Relaxed point defects in NbMo2Ga2B4 (Immm)

Each is one defect in a periodic cell, named by the atoms that it adds and removes. Nearby atoms may have rearranged, and its site needn't be the most stable one. Unless it was free, the lattice is the bulk crystal's, which may come from another functional.

One Ga vacancy (B36Ga17Mo18Nb9), relaxed in r2SCAN:
80
Lattice="0 0 9.4171 -4.8431 9.5829 -4.7086 -19.3726 19.1659 0" pbc="T T T"
B -6.475 10.475 -3.139
Mo -8.068 12.158 -3.139
Ga -11.332 15.051 -3.139
Nb -16.137 19.17 -3.139
B -17.757 21 -3.139
Nb -4.843 9.564 -1.568
B -9.686 11.415 -1.572
Ga -9.686 13.721 -1.59
Mo -12.912 16.611 -1.573
B -14.529 18.244 -1.58
B -17.758 20.087 -1.567
Mo -19.373 21.741 -1.561
B -22.597 26.91 -1.565
Ga -3.196 5.428 -1.538
B -1.619 1.826 0.002
Mo -4.843 6.996 0.004
B -6.461 8.662 0
B -9.686 10.515 0.002
B -6.457 10.504 -0.002
Mo -11.31 12.175 -0.011
Mo -8.063 12.175 -0.011
Ga -11.334 15.011 -0.032
Ga -14.529 15.055 -0.04
B -14.529 17.342 -0.008
Nb -16.142 19.164 -0.002
B -17.753 20.992 0.002
Ga -20.824 23.372 0.16
Ga -3.197 5.468 1.57
B -6.46 7.763 1.57
Nb -8.079 9.587 1.57
B -9.686 11.423 1.57
Ga -12.94 13.72 1.57
Ga -9.686 13.731 1.57
Mo -16.141 16.577 1.57
Mo -12.918 16.577 1.57
B -17.754 18.232 1.57
B -14.529 18.243 1.57
B -17.741 20.058 1.57
Mo -19.373 21.645 1.57
B -22.598 26.929 1.57
Ga -20.824 23.372 2.979
B -1.619 1.826 3.137
Mo -4.843 6.996 3.135
B -6.461 8.662 3.139
B -9.686 10.515 3.137
B -6.457 10.504 3.141
Mo -11.31 12.175 3.15
Mo -8.063 12.175 3.15
B -14.529 17.342 3.147
Nb -16.142 19.164 3.141
B -17.753 20.992 3.137
Ga -11.334 15.011 3.171
Ga -14.529 15.055 3.179
Ga -3.196 5.428 4.677
B -6.461 7.745 4.704
Nb -8.074 9.581 4.707
Nb -4.843 9.564 4.707
B -9.686 11.415 4.711
Ga -9.686 13.721 4.729
Mo -16.147 16.611 4.712
Mo -12.912 16.611 4.712
B -17.755 18.245 4.708
B -14.529 18.244 4.719
B -17.758 20.087 4.707
Mo -19.373 21.741 4.7
B -22.597 26.91 4.704
Ga -13.078 13.789 4.869
B -1.615 1.834 6.278
Mo -4.843 6.988 6.278
B -6.462 8.649 6.278
B -9.686 10.506 6.278
Mo -11.304 12.158 6.278
B -14.529 17.265 6.278
Nb -19.373 19.175 6.278
Ga -20.962 23.303 6.278
Ga -13.078 13.789 7.687
Nb -8.074 9.581 7.849
Mo -16.147 16.611 7.844
B -17.755 18.245 7.848
B -6.461 7.745 7.852
